Relaxed structures from a DFT study of the gas-phase protolysis Ti(N(CH3)2)4 + CH3OH → Ti(N(CH3)2)3(CH3O) + HN(CH3)2

They can include metastable forms and fragments. Learned potentials proposed many of the starting structures.

A free molecule (7 C, 21 H, 3 N, 1 O and 1 Ti atoms, singlet), relaxed in ωB97X-D3(BJ):
33
pbc="F F F"
Ti 0.22 -0.249 -0.005
C 1.462 -0.185 2.573
H 0.914 -0.249 3.534
H 2.463 0.239 2.785
H 1.608 -1.213 2.202
N 0.737 0.607 1.598
C 0.533 1.98 2.001
H -0.067 2.047 2.93
H 1.494 2.498 2.194
H -0.001 2.531 1.213
C -1.777 -2.189 -0.649
H -1.066 -2.212 -1.491
H -2.781 -1.974 -1.065
H -1.807 -3.206 -0.209
N -1.38 -1.191 0.326
C -2.263 -1.115 1.469
H -2.329 -2.087 1.999
H -1.896 -0.361 2.18
H -3.292 -0.834 1.168
C 0.931 1.886 -1.699
H 1.085 1.814 -2.794
H 1.859 1.542 -1.209
H 0.806 2.958 -1.447
N -0.201 1.095 -1.257
C -1.455 1.478 -1.864
H -1.419 1.388 -2.967
H -2.264 0.835 -1.491
H -1.715 2.529 -1.628
C 2.343 -1.68 -1.713
H 3.385 -1.838 -1.378
H 1.997 -2.611 -2.197
H 2.348 -0.881 -2.478
O 1.526 -1.351 -0.629

The products' complex (9 C, 28 H, 4 N, 1 O and 1 Ti atoms, singlet), relaxed in ωB97X-D3(BJ):
43
pbc="F F F"
Ti -0.027 -0.206 -0.154
C 1.895 2.447 -0.171
H 2.787 3.042 -0.445
H 0.994 2.917 -0.587
H 1.802 2.444 0.924
N 1.982 1.062 -0.633
C 3.176 0.39 -0.118
H 3.2 -0.64 -0.499
H 4.109 0.913 -0.4
H 3.116 0.358 0.979
C -0.166 1.116 2.519
H -0.881 0.723 3.272
H -0.7 1.858 1.905
H 0.628 1.653 3.077
N 0.375 0.069 1.687
C 1.1 -0.942 2.423
H 1.47 -1.724 1.738
H 0.465 -1.44 3.183
H 1.976 -0.521 2.957
C -2.187 1.723 -0.694
H -2.183 2.832 -0.657
H -2.436 1.354 0.312
H -3.011 1.419 -1.371
N -0.911 1.196 -1.127
C -0.591 1.572 -2.484
H -0.395 2.66 -2.591
H 0.297 1.029 -2.844
H -1.417 1.326 -3.182
C -2.207 -1.747 1.358
H -2.27 -2.854 1.416
H -3.246 -1.365 1.44
H -1.648 -1.393 2.234
N -1.573 -1.306 0.14
C -2.305 -1.734 -1.035
H -2.377 -2.839 -1.099
H -1.81 -1.381 -1.953
H -3.341 -1.339 -1.04
C 0.851 -2.785 -1.37
H 0.186 -3.258 -0.625
H 0.45 -3.008 -2.376
H 1.847 -3.261 -1.294
O 0.955 -1.403 -1.168
H 2.019 1.044 -1.646
